Relaxed structures from a DFT study of an adatom of Au on free-standing monolayer SnSe (puckered)

They can include metastable forms and reference structures, such as a clean host or a free molecule. Learned potentials proposed many of the starting structures, and made any amorphous part.

A slab (AuSe50Sn50, charge +2, net moment 1 μB), relaxed in r2SCAN+rVV10:
101
Lattice="20.8404 0 0 0 22.4615 0 0 0 19" pbc="T T F"
Sn 0.016 9.033 7.801
Sn 4.2 9.005 7.777
Sn 8.337 8.999 7.77
Sn 12.475 9.004 7.775
Sn 16.66 9.032 7.799
Sn 0 13.525 7.814
Sn 4.163 13.512 7.79
Sn 8.338 13.489 7.773
Sn 12.512 13.512 7.788
Sn 16.676 13.525 7.814
Sn 4.179 4.497 7.945
Sn 8.337 4.475 7.902
Sn 12.495 4.498 7.94
Sn 4.191 17.985 7.926
Sn 8.337 17.991 7.907
Sn 12.485 17.987 7.923
Sn 8.337 0.031 8.037
Sn 0.027 4.575 7.966
Sn 16.649 4.575 7.964
Se 2.074 11.64 8.03
Se 6.234 11.606 7.983
Se 10.442 11.606 7.981
Se 14.601 11.64 8.028
Se 18.758 11.635 8.027
Sn 0.006 18.032 8.016
Sn 16.671 18.033 8.019
Sn 4.172 0.044 8.081
Sn 12.504 0.044 8.077
Se 2.09 7.13 8.071
Se 6.257 7.126 8.06
Se 10.417 7.126 8.06
Se 14.586 7.128 8.069
Se 18.758 7.162 8.098
Se 2.087 16.125 8.124
Se 6.28 16.092 8.085
Se 10.395 16.092 8.084
Se 14.589 16.126 8.121
Se 6.251 2.623 8.246
Se 10.423 2.623 8.244
Se 18.758 16.159 8.188
Sn 0.046 0.005 8.318
Sn 16.633 0.003 8.303
Se 2.061 2.66 8.302
Se 14.613 2.661 8.297
Se 2.118 20.587 8.348
Se 6.243 20.627 8.263
Se 10.432 20.628 8.261
Se 14.557 20.587 8.347
Se 18.758 2.736 8.388
Se 18.759 20.567 8.411
Se 0.005 9.419 10.483
Se 4.164 9.391 10.466
Se 8.338 9.407 10.452
Se 12.512 9.39 10.465
Se 16.669 9.42 10.481
Se 0.008 13.831 10.51
Se 4.183 13.824 10.484
Se 8.338 13.779 10.464
Se 12.492 13.824 10.482
Se 16.667 13.831 10.509
Se 8.338 4.942 10.562
Se 4.198 4.987 10.605
Se 12.477 4.986 10.601
Se 0.018 5.059 10.65
Se 16.656 5.059 10.647
Se 4.248 18.23 10.609
Se 12.43 18.233 10.606
Se 8.338 18.309 10.602
Se 8.338 0.394 10.711
Se 12.495 0.466 10.748
Sn 6.303 6.844 10.75
Sn 10.372 6.844 10.75
Sn 2.226 6.978 10.747
Sn 14.449 6.976 10.745
Sn 2.104 11.308 10.703
Sn 6.277 11.302 10.657
Sn 10.399 11.302 10.655
Sn 14.57 11.309 10.7
Sn 18.757 11.322 10.699
Se 0.061 18.263 10.725
Se 16.613 18.262 10.727
Se 4.181 0.466 10.752
Sn 18.757 7.053 10.779
Sn 2.107 15.702 10.786
Sn 6.262 15.697 10.757
Sn 10.414 15.698 10.756
Sn 14.568 15.703 10.783
Sn 18.757 15.678 10.842
Sn 6.293 2.293 10.938
Sn 10.382 2.293 10.937
Sn 6.268 20.159 10.922
Sn 10.408 20.16 10.921
Se 0.352 0.266 11.007
Se 16.324 0.269 10.989
Sn 2.215 2.443 10.993
Sn 14.459 2.443 10.987
Sn 18.757 3.187 11.022
Sn 18.758 19.997 11.045
Sn 2.166 20.119 11.023
Sn 14.511 20.123 11.022
Au 18.757 0.428 11.23

A slab (AuSe50Sn50, charge +1), relaxed in r2SCAN+rVV10:
101
Lattice="20.8404 0 0 0 22.4615 0 0 0 19" pbc="T T F"
Sn 4.189 9.006 7.83
Sn 8.335 9.006 7.822
Sn 12.48 9.006 7.826
Sn 4.164 13.496 7.84
Sn 8.337 13.471 7.827
Sn 12.507 13.497 7.84
Sn 4.177 4.513 7.939
Sn 8.335 4.491 7.904
Sn 12.491 4.513 7.935
Sn 0.016 4.568 7.946
Sn 16.655 4.566 7.94
Sn 0.016 9.038 7.851
Sn 16.656 9.037 7.851
Sn 16.674 13.514 7.865
Sn 20.837 13.514 7.863
Sn 4.193 17.961 7.908
Sn 8.337 17.967 7.901
Sn 12.482 17.964 7.911
Sn 4.169 0.031 8.029
Sn 8.336 0.023 7.976
Sn 12.503 0.03 8.025
Sn 0.008 18.007 7.99
Sn 16.664 18.008 7.988
Se 6.254 7.142 8.13
Se 10.415 7.142 8.129
Se 18.757 7.182 8.148
Se 2.074 11.639 8.116
Se 6.232 11.603 8.089
Se 10.442 11.601 8.09
Se 14.598 11.64 8.116
Se 18.756 11.637 8.123
Se 6.283 16.078 8.135
Se 10.392 16.081 8.136
Se 6.25 2.644 8.243
Se 10.421 2.645 8.242
Se 2.083 7.14 8.156
Se 14.589 7.138 8.156
Se 2.088 16.117 8.176
Se 14.585 16.118 8.175
Se 18.756 16.148 8.223
Se 6.244 20.631 8.25
Sn 0.045 22.455 8.239
Sn 16.63 22.456 8.233
Se 2.063 2.681 8.298
Se 14.607 2.683 8.295
Se 2.123 20.582 8.337
Se 10.429 20.631 8.251
Se 14.551 20.582 8.334
Se 18.754 2.739 8.426
Se 18.756 20.574 8.398
Se 0.002 9.422 10.523
Se 4.157 9.396 10.505
Se 8.335 9.408 10.491
Se 12.516 9.391 10.502
Se 16.669 9.425 10.521
Se 0.006 13.849 10.543
Se 4.182 13.837 10.516
Se 8.336 13.793 10.5
Se 12.49 13.838 10.516
Se 16.666 13.849 10.545
Se 8.335 0.396 10.648
Se 8.334 4.938 10.564
Se 4.199 4.976 10.6
Se 12.47 4.977 10.597
Se 0.017 5.058 10.619
Se 16.658 5.061 10.612
Se 4.248 18.249 10.579
Se 8.336 18.325 10.583
Se 12.424 18.252 10.584
Se 4.176 0.465 10.698
Se 12.495 0.469 10.694
Se 0.06 18.278 10.688
Se 16.612 18.278 10.687
Sn 6.302 6.828 10.812
Sn 10.366 6.828 10.811
Sn 2.231 6.954 10.827
Sn 14.437 6.956 10.827
Sn 18.76 7.037 10.82
Sn 2.099 11.298 10.786
Sn 6.272 11.285 10.763
Sn 10.401 11.282 10.764
Sn 14.572 11.298 10.785
Sn 18.755 11.308 10.794
Sn 2.107 15.704 10.839
Sn 6.262 15.698 10.807
Sn 10.409 15.697 10.807
Sn 14.565 15.705 10.838
Se 0.347 0.27 10.927
Se 16.327 0.275 10.919
Sn 6.29 2.282 10.92
Sn 10.379 2.283 10.918
Sn 18.756 15.688 10.876
Sn 6.266 20.169 10.902
Sn 10.404 20.171 10.903
Sn 2.211 2.435 10.974
Sn 14.46 2.441 10.971
Sn 18.755 20 11.021
Sn 2.166 20.126 11.003
Sn 14.509 20.129 10.999
Sn 18.752 3.19 11.061
Au 18.758 0.431 11.178

A slab (AuSe50Sn50, charge +1), relaxed in r2SCAN+rVV10:
101
Lattice="20.8404 0 0 0 22.4615 0 0 0 19" pbc="T T F"
Au 18.759 0.371 7.818
Se 18.752 20.379 7.914
Sn 0.645 0.293 8.032
Sn 16.031 0.288 8.024
Sn 0.072 17.999 8.015
Sn 16.601 17.994 8.014
Sn 4.359 0.014 8.146
Sn 12.316 0.008 8.144
Sn 0.171 4.69 8.079
Sn 16.5 4.687 8.076
Sn 16.682 9.039 8.137
Sn 20.834 9.037 8.136
Sn 16.677 13.504 8.116
Sn 20.838 13.503 8.116
Sn 8.338 0.026 8.199
Se 18.755 2.818 8.244
Sn 8.337 4.591 8.206
Sn 4.33 4.658 8.192
Sn 12.343 4.656 8.189
Sn 4.181 9.063 8.212
Sn 8.339 9.089 8.241
Sn 12.496 9.061 8.212
Sn 8.335 13.444 8.229
Sn 4.154 13.497 8.197
Sn 12.519 13.497 8.198
Sn 4.218 17.91 8.172
Sn 8.336 17.911 8.207
Sn 12.453 17.91 8.171
Se 18.758 16.192 8.292
Se 2.19 2.769 8.416
Se 14.486 2.765 8.42
Se 2.075 7.146 8.43
Se 14.598 7.149 8.43
Se 18.758 7.148 8.38
Se 2.072 11.636 8.436
Se 14.601 11.636 8.437
Se 18.757 11.63 8.397
Se 2.135 16.067 8.4
Se 14.537 16.065 8.401
Se 2.271 20.579 8.369
Se 14.401 20.575 8.368
Se 6.295 2.711 8.481
Se 10.379 2.711 8.481
Se 6.254 7.2 8.505
Se 10.42 7.198 8.507
Se 6.231 11.588 8.495
Se 10.439 11.589 8.495
Se 6.284 16.041 8.494
Se 10.387 16.041 8.494
Se 6.32 20.584 8.472
Se 10.354 20.581 8.474
Sn 18.755 20.326 10.617
Se 0.109 0.456 10.661
Se 16.567 0.452 10.655
Se 16.692 4.867 10.745
Se 20.822 4.865 10.748
Se 0.004 18.424 10.674
Se 16.669 18.421 10.674
Se 4.209 0.436 10.805
Se 12.464 0.434 10.803
Se 16.696 9.381 10.807
Se 20.82 9.381 10.805
Se 16.707 13.91 10.775
Se 20.808 13.91 10.775
Se 4.192 18.328 10.839
Se 12.481 18.325 10.839
Se 8.338 0.418 10.866
Sn 18.758 2.285 10.913
Se 4.184 4.944 10.859
Se 12.492 4.943 10.856
Se 8.337 4.952 10.881
Se 4.112 9.376 10.882
Se 8.336 9.403 10.918
Se 12.561 9.377 10.883
Se 8.336 13.797 10.904
Se 4.147 13.855 10.875
Se 12.525 13.855 10.876
Se 8.335 18.335 10.877
Sn 18.757 6.756 11.048
Sn 18.758 15.824 10.975
Sn 2.11 20.221 11.046
Sn 14.564 20.218 11.046
Sn 2.16 2.322 11.104
Sn 14.517 2.312 11.107
Sn 2.073 6.777 11.103
Sn 14.602 6.776 11.103
Sn 2.037 11.261 11.109
Sn 14.636 11.262 11.11
Sn 18.758 11.271 11.073
Sn 2.061 15.746 11.071
Sn 14.613 15.745 11.071
Sn 6.261 20.191 11.148
Sn 10.41 20.188 11.15
Sn 6.279 2.293 11.15
Sn 10.397 2.293 11.15
Sn 6.27 6.822 11.181
Sn 10.406 6.819 11.182
Sn 6.22 11.254 11.167
Sn 10.452 11.254 11.166
Sn 6.246 15.682 11.166
Sn 10.427 15.683 11.166

A slab (AuSe50Sn50, net moment 1 μB), relaxed in r2SCAN+rVV10:
101
Lattice="20.8404 0 0 0 22.4615 0 0 0 19" pbc="T T F"
Sn 0 9.02 7.332
Sn 4.193 9.019 7.331
Sn 8.364 9.013 7.313
Sn 12.477 9.013 7.313
Sn 16.647 9.019 7.331
Sn 8.341 13.527 7.346
Sn 12.499 13.527 7.345
Sn 4.209 4.536 7.362
Sn 8.333 4.472 7.408
Sn 12.508 4.473 7.409
Sn 16.631 4.536 7.363
Sn 0 4.562 7.425
Sn 0 13.509 7.378
Sn 4.178 13.515 7.362
Sn 16.662 13.515 7.362
Sn 0 22.423 7.43
Sn 8.308 0.025 7.503
Sn 12.532 0.025 7.503
Sn 0 17.979 7.461
Sn 4.168 18.006 7.514
Sn 8.334 18.045 7.46
Sn 12.506 18.044 7.46
Sn 16.672 18.005 7.514
Sn 4.099 0.028 7.588
Sn 16.741 0.028 7.589
Se 10.42 7.128 7.601
Se 2.095 7.164 7.607
Se 6.279 7.162 7.606
Se 14.561 7.162 7.607
Se 18.745 7.164 7.607
Se 2.091 11.647 7.606
Se 18.749 11.647 7.606
Se 6.263 11.656 7.589
Se 10.42 11.656 7.58
Se 14.577 11.656 7.589
Se 6.243 2.621 7.731
Se 10.42 2.611 7.707
Se 14.597 2.621 7.731
Se 2.121 2.732 7.733
Se 18.719 2.733 7.733
Se 2.089 16.123 7.712
Se 18.751 16.123 7.713
Se 6.261 16.15 7.666
Se 10.42 16.186 7.67
Se 14.579 16.15 7.666
Se 6.203 20.635 7.793
Se 10.42 20.635 7.756
Se 14.637 20.635 7.794
Se 2.016 20.632 7.994
Se 18.824 20.632 7.995
Se 0 0.886 9.991
Se 4.206 4.989 10.018
Se 16.634 4.989 10.019
Se 0 9.401 9.998
Se 4.188 9.408 9.994
Se 8.353 9.412 9.975
Se 12.487 9.412 9.975
Se 16.651 9.408 9.994
Se 4.192 13.846 10.037
Se 16.647 13.846 10.037
Se 8.351 13.866 10.013
Se 12.489 13.866 10.013
Se 8.347 4.927 10.056
Se 12.493 4.927 10.057
Se 0 4.997 10.076
Se 0 13.824 10.055
Se 8.335 18.373 10.139
Se 12.505 18.373 10.139
Se 8.33 0.415 10.166
Se 12.51 0.415 10.167
Se 4.142 0.464 10.234
Se 16.699 0.464 10.234
Se 0 18.205 10.152
Se 4.233 18.249 10.199
Se 16.607 18.248 10.2
Sn 6.301 6.834 10.281
Sn 10.42 6.798 10.278
Sn 14.539 6.835 10.281
Sn 2.106 6.853 10.282
Sn 18.734 6.853 10.283
Sn 2.096 11.26 10.271
Sn 6.276 11.272 10.257
Sn 10.42 11.293 10.252
Sn 14.564 11.272 10.258
Sn 18.744 11.26 10.271
Sn 6.25 15.74 10.33
Sn 10.42 15.72 10.323
Sn 14.59 15.74 10.33
Sn 6.257 2.294 10.41
Sn 10.42 2.283 10.383
Sn 14.584 2.294 10.411
Sn 2.22 2.516 10.419
Sn 18.621 2.517 10.42
Sn 2.093 15.669 10.366
Sn 18.747 15.669 10.367
Sn 6.249 20.208 10.446
Sn 10.42 20.239 10.414
Sn 14.591 20.208 10.446
Sn 2.04 20.04 10.637
Sn 18.799 20.039 10.638
Au -0.001 21.478 11.687

A slab (AuSe50Sn50, net moment 1 μB), relaxed in r2SCAN+rVV10:
101
Lattice="20.8404 0 0 0 22.4615 0 0 0 19" pbc="T T F"
Sn 0.023 0.072 7.066
Sn 16.651 0.074 7.071
Sn 4.178 0.025 7.158
Sn 8.337 0.032 7.154
Sn 12.496 0.025 7.159
Sn 4.17 4.549 7.156
Sn 8.337 4.533 7.16
Sn 12.504 4.549 7.159
Sn 4.142 9.006 7.202
Sn 8.337 9.034 7.187
Sn 12.532 9.006 7.203
Sn 16.684 8.992 7.231
Sn 20.829 8.992 7.23
Sn 4.159 13.509 7.209
Sn 8.337 13.524 7.2
Sn 12.515 13.509 7.21
Sn 16.679 13.502 7.232
Sn 20.835 13.502 7.231
Sn -0.002 18.016 7.242
Sn 4.162 18.014 7.188
Sn 8.337 17.988 7.175
Sn 12.511 18.014 7.191
Sn 16.674 18.016 7.243
Sn 16.744 4.441 7.255
Sn 20.77 4.441 7.253
Se 2.104 2.674 7.43
Se 6.254 2.671 7.413
Se 10.42 2.671 7.415
Se 14.571 2.673 7.431
Se 6.254 7.168 7.44
Se 10.42 7.168 7.44
Se 6.244 16.133 7.448
Se 2.089 20.628 7.436
Se 6.259 20.622 7.422
Se 10.415 20.622 7.424
Se 14.585 20.629 7.438
Se 2.068 7.134 7.478
Se 14.605 7.134 7.479
Se 18.757 7.129 7.509
Se 2.075 11.644 7.482
Se 14.598 11.644 7.484
Se 18.756 11.642 7.499
Se 6.245 11.658 7.457
Se 10.43 11.659 7.459
Se 10.43 16.134 7.45
Se 2.062 16.158 7.483
Se 14.611 16.159 7.487
Se 18.756 16.153 7.509
Se 18.758 20.712 7.476
Se 18.757 2.566 7.692
Se 0.138 0.395 9.715
Se 16.539 0.394 9.721
Se 4.196 0.414 9.822
Se 8.336 0.42 9.816
Se 12.478 0.413 9.824
Se 4.179 4.903 9.826
Se 8.337 4.908 9.829
Se 12.495 4.903 9.829
Se 4.168 18.405 9.847
Se 8.336 18.379 9.838
Se 12.505 18.407 9.849
Se 0.002 4.867 9.911
Se 16.671 4.866 9.913
Se 0.004 9.384 9.897
Se 4.174 9.394 9.867
Se 8.337 9.406 9.854
Se 12.5 9.395 9.868
Se 16.67 9.384 9.898
Se 0.006 13.889 9.9
Se 4.166 13.902 9.876
Se 8.337 13.905 9.864
Se 12.507 13.902 9.878
Se 16.668 13.889 9.901
Se 0.014 18.417 9.932
Se 16.66 18.418 9.934
Sn 2.129 2.302 10.094
Sn 6.268 2.292 10.08
Sn 10.405 2.292 10.081
Sn 14.547 2.3 10.095
Sn 2.066 6.736 10.143
Sn 14.607 6.736 10.145
Sn 6.252 6.772 10.103
Sn 10.422 6.772 10.104
Sn 2.086 11.246 10.147
Sn 14.587 11.246 10.149
Sn 6.25 11.263 10.122
Sn 10.424 11.263 10.123
Sn 2.097 15.749 10.146
Sn 6.256 15.776 10.116
Sn 10.416 15.776 10.118
Sn 18.757 20.128 10.078
Sn 2.115 20.338 10.123
Sn 6.258 20.253 10.094
Sn 10.414 20.253 10.095
Sn 14.557 20.338 10.124
Sn 18.757 6.718 10.174
Sn 18.757 11.239 10.162
Sn 14.577 15.749 10.15
Sn 18.757 15.728 10.169
Sn 18.76 1.92 10.445
Au 18.768 21.982 11.934

A slab (AuSe50Sn50, net moment 1 μB), relaxed in r2SCAN+rVV10:
101
Lattice="20.8404 0 0 0 22.4615 0 0 0 19" pbc="T T F"
Au 18.307 0.429 7.683
Sn 15.645 0.337 7.922
Se 18.954 20.461 7.92
Sn 0.274 22.371 7.876
Se 18.7 2.869 8.111
Sn 0.151 4.67 8.079
Sn 16.557 4.826 8.13
Sn 0.036 17.899 8.119
Sn 16.627 17.941 8.101
Sn 4.267 22.409 8.105
Sn 12.457 22.389 8.072
Sn 4.247 4.572 8.164
Sn 8.326 4.558 8.198
Sn 12.338 4.754 8.198
Sn 8.372 22.428 8.166
Se 2.148 2.735 8.3
Sn 0.016 9.076 8.272
Sn 4.176 9.065 8.328
Sn 16.678 9.109 8.286
Sn 0.006 13.506 8.29
Sn 16.674 13.505 8.289
Sn 4.214 17.922 8.268
Sn 8.356 17.893 8.293
Sn 12.461 17.916 8.251
Se 14.405 20.281 8.322
Se 6.281 2.662 8.413
Se 10.419 2.717 8.398
Se 14.509 2.99 8.444
Sn 8.295 9.125 8.36
Sn 12.457 9.128 8.351
Sn 4.161 13.503 8.35
Sn 8.321 13.507 8.404
Sn 12.496 13.512 8.357
Se 2.259 20.456 8.361
Se 6.308 20.562 8.448
Se 2.075 7.153 8.491
Se 14.572 7.243 8.526
Se 18.765 7.227 8.485
Se 2.127 16.071 8.526
Se 14.574 16.057 8.482
Se 18.764 16.072 8.451
Se 10.387 20.506 8.455
Se 6.257 7.215 8.557
Se 10.375 7.254 8.59
Se 2.089 11.641 8.603
Se 14.584 11.641 8.605
Se 18.767 11.636 8.557
Se 6.283 16.031 8.625
Se 10.358 15.981 8.623
Se 6.21 11.613 8.655
Se 10.424 11.632 8.656
Se 0.013 0.408 10.517
Se 16.447 0.453 10.522
Sn 18.776 20.372 10.639
Se 12.514 0.433 10.706
Se 16.725 18.423 10.735
Se 4.168 0.398 10.75
Se 8.36 0.402 10.818
Sn 18.686 2.258 10.751
Se 20.806 4.823 10.757
Se 4.172 4.864 10.849
Se 16.699 4.925 10.813
Se 20.812 18.438 10.757
Se 8.324 4.88 10.877
Se 12.459 4.98 10.879
Se 0.005 9.382 10.95
Se 16.697 13.897 10.947
Se 12.464 18.286 10.922
Se 4.198 18.364 10.927
Sn 2.066 2.261 10.952
Se 4.117 9.327 11.006
Se 8.311 9.418 11.047
Se 12.519 9.387 11.029
Se 16.693 9.393 10.964
Se 4.136 13.89 11.025
Se 12.54 13.899 11.026
Se 20.833 13.899 10.953
Se 8.33 18.36 10.95
Sn 2.094 20.248 11.041
Sn 14.577 20.196 11.001
Sn 6.257 2.255 11.074
Sn 10.424 2.276 11.054
Sn 14.509 2.346 11.093
Sn 2.072 6.705 11.142
Sn 18.791 6.752 11.134
Se 8.312 13.801 11.083
Sn 18.765 15.797 11.133
Sn 6.261 20.245 11.135
Sn 10.42 20.203 11.136
Sn 6.233 6.735 11.201
Sn 10.353 6.793 11.241
Sn 14.581 6.798 11.177
Sn 18.778 11.26 11.225
Sn 2.061 15.769 11.201
Sn 14.619 15.781 11.163
Sn 2.076 11.24 11.264
Sn 6.192 11.246 11.312
Sn 10.403 11.263 11.317
Sn 14.609 11.256 11.268
Sn 6.244 15.718 11.292
Sn 10.41 15.712 11.29

A slab (AuSe50Sn50, net moment 1 μB), relaxed in r2SCAN+rVV10:
101
Lattice="20.8404 0 0 0 22.4615 0 0 0 19" pbc="T T F"
Sn 0.03 9.03 7.83
Sn 4.217 9.007 7.816
Sn 8.336 8.986 7.832
Sn 12.455 9.008 7.818
Sn 16.64 9.03 7.831
Sn 0.016 13.515 7.809
Sn 4.207 13.508 7.792
Sn 8.337 13.496 7.777
Sn 12.464 13.509 7.794
Sn 16.654 13.515 7.81
Sn 4.22 17.992 7.894
Sn 8.337 18.028 7.902
Sn 12.452 17.993 7.895
Sn 8.336 0.067 8.033
Sn 4.17 4.515 7.994
Sn 8.336 4.502 7.969
Sn 12.501 4.517 7.996
Sn 0.008 4.566 8.004
Sn 16.661 4.567 8.005
Se 2.092 11.645 8.044
Se 6.246 11.581 8.03
Se 10.426 11.581 8.032
Se 14.579 11.645 8.047
Sn 0.024 18.018 7.972
Sn 16.647 18.019 7.973
Sn 4.175 0.066 8.082
Sn 12.497 0.067 8.084
Se 2.091 7.134 8.134
Se 6.25 7.097 8.13
Se 10.421 7.097 8.131
Se 14.58 7.134 8.136
Se 18.755 7.187 8.132
Se 18.756 11.648 8.051
Se 2.107 16.126 8.11
Se 6.297 16.093 8.083
Se 10.375 16.093 8.084
Se 14.565 16.126 8.111
Se 18.756 16.164 8.155
Se 6.245 2.633 8.282
Se 10.427 2.633 8.283
Se 2.045 2.667 8.333
Se 14.625 2.667 8.334
Se 2.128 20.588 8.335
Se 6.244 20.648 8.259
Se 10.428 20.647 8.26
Se 14.543 20.587 8.335
Sn 0.047 22.457 8.29
Sn 16.624 22.456 8.283
Se 18.756 20.56 8.399
Se 18.755 2.722 8.452
Se 8.336 13.795 10.445
Se 0.005 9.441 10.492
Se 4.157 9.406 10.48
Se 8.335 9.399 10.487
Se 12.514 9.406 10.482
Se 16.667 9.441 10.493
Se 0.01 13.846 10.485
Se 4.194 13.834 10.464
Se 12.477 13.835 10.466
Se 16.662 13.846 10.486
Se 8.335 4.947 10.62
Se 4.167 4.969 10.647
Se 12.504 4.97 10.65
Se 4.253 18.232 10.567
Se 12.418 18.233 10.568
Se 8.335 18.336 10.585
Se 8.335 0.403 10.706
Se 16.676 5.062 10.671
Se 20.837 5.063 10.67
Sn 2.099 11.325 10.716
Sn 6.266 11.289 10.707
Sn 10.405 11.288 10.709
Sn 14.574 11.324 10.719
Sn 18.757 11.344 10.721
Sn 6.265 15.7 10.75
Se 0.071 18.236 10.673
Se 16.601 18.235 10.674
Se 4.154 0.463 10.752
Se 12.517 0.464 10.753
Sn 6.272 6.828 10.814
Sn 10.398 6.828 10.815
Sn 2.18 6.972 10.808
Sn 14.493 6.971 10.81
Sn 18.757 7.06 10.809
Sn 2.112 15.712 10.767
Sn 10.406 15.7 10.751
Sn 14.56 15.712 10.768
Sn 18.757 15.697 10.8
Sn 6.251 20.171 10.901
Sn 10.419 20.171 10.902
Se 0.349 0.212 10.982
Se 16.324 0.213 10.974
Sn 6.265 2.283 10.955
Sn 10.405 2.283 10.955
Sn 2.156 2.451 11.007
Sn 14.517 2.45 11.007
Sn 18.756 19.955 11.008
Sn 2.159 20.119 10.991
Sn 14.514 20.119 10.991
Sn 18.757 3.104 11.09
Au 18.756 0.348 11.223

A slab (AuSe50Sn50, charge +1), relaxed in HSE06:
101
Lattice="20.9809 0 0 0 22.5508 0 0 0 19" pbc="T T F"
Sn 0.02 9.088 7.825
Sn 4.228 9.054 7.808
Sn 8.393 9.053 7.806
Sn 12.557 9.055 7.806
Sn 16.767 9.088 7.824
Sn 8.394 13.541 7.807
Sn 0.001 13.581 7.837
Sn 4.197 13.566 7.818
Sn 12.589 13.567 7.818
Sn 16.786 13.581 7.836
Sn 4.205 4.539 7.931
Sn 8.394 4.513 7.893
Sn 12.582 4.54 7.933
Sn 0.02 4.606 7.934
Sn 16.765 4.608 7.932
Sn 4.219 18.053 7.904
Sn 8.394 18.056 7.888
Sn 12.567 18.055 7.906
Sn 4.197 0.046 8.023
Sn 8.393 0.039 7.974
Sn 12.591 0.046 8.025
Se 6.301 7.178 8.048
Se 10.485 7.179 8.048
Se 2.092 11.7 8.022
Se 6.278 11.665 8
Se 10.509 11.664 8.001
Se 14.694 11.701 8.021
Se 18.884 11.698 8.025
Sn 0.007 18.092 7.985
Sn 16.78 18.092 7.985
Se 2.107 7.182 8.063
Se 14.679 7.184 8.061
Se 18.884 7.225 8.058
Se 2.104 16.198 8.093
Se 6.322 16.165 8.053
Se 10.465 16.165 8.054
Se 14.682 16.198 8.092
Se 18.884 16.224 8.139
Se 2.076 2.7 8.236
Se 6.291 2.658 8.174
Se 10.497 2.659 8.174
Se 14.711 2.701 8.237
Se 6.284 20.727 8.182
Se 10.503 20.727 8.183
Sn 0.042 0.001 8.26
Sn 16.747 0.002 8.26
Se 18.882 2.782 8.342
Se 2.127 20.679 8.275
Se 14.66 20.68 8.274
Se 18.883 20.659 8.357
Se 4.189 9.443 10.483
Se 12.602 9.439 10.482
Se 0.003 9.474 10.494
Se 8.394 9.461 10.474
Se 16.782 9.476 10.493
Se 0.008 13.908 10.517
Se 4.213 13.902 10.495
Se 8.393 13.859 10.481
Se 12.573 13.901 10.495
Se 16.778 13.909 10.516
Se 8.394 0.412 10.646
Se 4.23 5.014 10.589
Se 8.393 4.966 10.55
Se 12.557 5.018 10.59
Se 0.009 5.1 10.608
Se 16.777 5.103 10.605
Se 4.279 18.331 10.578
Se 12.51 18.333 10.58
Se 8.394 18.408 10.572
Se 4.207 0.478 10.691
Se 12.581 0.48 10.692
Sn 6.346 6.866 10.73
Sn 10.438 6.867 10.73
Sn 2.253 7.005 10.732
Sn 14.527 7.013 10.731
Sn 18.886 7.091 10.731
Sn 6.319 11.347 10.673
Sn 10.47 11.345 10.674
Sn 2.116 11.356 10.691
Sn 14.67 11.357 10.69
Sn 18.884 11.371 10.695
Sn 6.303 15.773 10.721
Sn 10.483 15.772 10.722
Se 0.061 18.343 10.685
Se 16.726 18.342 10.684
Sn 6.333 2.305 10.85
Sn 2.12 15.777 10.752
Sn 14.665 15.777 10.751
Sn 18.884 15.756 10.789
Sn 6.312 20.262 10.832
Sn 10.475 20.262 10.833
Se 0.337 0.277 10.946
Se 16.451 0.277 10.946
Sn 10.454 2.306 10.85
Sn 2.222 2.441 10.911
Sn 14.567 2.442 10.912
Sn 2.175 20.21 10.935
Sn 14.615 20.213 10.935
Sn 18.88 3.245 10.966
Sn 18.883 20.069 10.972
Au 18.886 0.452 11.194

A slab (AuSe50Sn50, charge +1), relaxed in HSE06:
101
Lattice="20.9809 0 0 0 22.5508 0 0 0 19" pbc="T T F"
Au 18.89 0.377 7.806
Se 18.873 20.473 7.918
Sn 0.658 0.289 8.102
Sn 16.138 0.274 8.099
Sn 0.067 18.078 8.087
Sn 16.717 18.074 8.089
Sn 4.401 0.024 8.227
Sn 12.389 0.022 8.227
Se 18.882 2.83 8.212
Sn 0.181 4.705 8.151
Sn 16.604 4.702 8.151
Sn 16.795 9.083 8.221
Sn 20.973 9.082 8.221
Sn 16.791 13.567 8.204
Sn 20.977 13.567 8.204
Sn 8.394 0.029 8.283
Sn 8.395 4.627 8.293
Sn 4.36 4.683 8.28
Sn 12.43 4.681 8.278
Sn 4.208 9.112 8.299
Sn 8.394 9.146 8.331
Sn 12.579 9.113 8.298
Sn 8.393 13.516 8.317
Sn 4.18 13.562 8.285
Sn 12.606 13.562 8.286
Se 18.884 16.262 8.318
Sn 4.247 17.992 8.255
Sn 8.393 17.988 8.294
Sn 12.537 17.992 8.256
Se 2.214 2.777 8.416
Se 14.573 2.775 8.414
Se 2.093 7.188 8.445
Se 14.693 7.189 8.444
Se 18.884 7.188 8.39
Se 18.884 11.684 8.421
Se 2.149 16.143 8.415
Se 14.635 16.141 8.417
Se 2.305 20.671 8.385
Se 14.479 20.666 8.387
Se 6.343 2.737 8.502
Se 10.446 2.736 8.502
Se 6.297 7.244 8.519
Se 10.491 7.244 8.519
Se 6.277 11.647 8.513
Se 10.51 11.648 8.513
Se 2.085 11.693 8.461
Se 14.701 11.693 8.461
Se 6.325 16.111 8.513
Se 10.46 16.11 8.514
Se 6.366 20.668 8.496
Se 10.421 20.668 8.496
Sn 18.881 20.431 10.617
Se 0.113 0.464 10.722
Se 16.675 0.46 10.719
Se 0 18.519 10.742
Se 16.785 18.517 10.744
Se 16.8 4.885 10.816
Se 20.965 4.885 10.817
Se 4.245 0.444 10.885
Se 8.394 0.427 10.948
Se 12.543 0.443 10.884
Sn 18.886 2.304 10.879
Se 4.212 4.973 10.944
Se 12.575 4.972 10.943
Se 16.809 9.424 10.891
Se 20.959 9.424 10.891
Se 16.82 13.981 10.862
Se 20.948 13.98 10.862
Se 4.219 18.408 10.922
Se 12.566 18.407 10.923
Se 8.394 4.989 10.966
Se 4.142 9.427 10.968
Se 12.645 9.427 10.968
Se 8.394 9.455 11.007
Se 4.17 13.925 10.96
Se 8.392 13.863 10.99
Se 12.615 13.924 10.961
Sn 18.884 15.898 10.999
Se 8.393 18.411 10.963
Sn 2.178 2.335 11.106
Sn 14.611 2.331 11.103
Sn 2.088 6.812 11.115
Sn 14.699 6.812 11.114
Sn 18.884 6.784 11.052
Sn 2.052 11.314 11.132
Sn 14.735 11.314 11.132
Sn 18.884 11.321 11.095
Sn 2.073 15.827 11.087
Sn 14.713 15.826 11.088
Sn 2.126 20.315 11.062
Sn 14.658 20.313 11.064
Sn 6.324 2.311 11.171
Sn 10.463 2.311 11.171
Sn 6.311 6.863 11.194
Sn 10.477 6.863 11.194
Sn 6.265 11.315 11.185
Sn 10.522 11.315 11.185
Sn 6.285 15.756 11.187
Sn 10.5 15.756 11.187
Sn 6.306 20.274 11.172
Sn 10.479 20.273 11.172
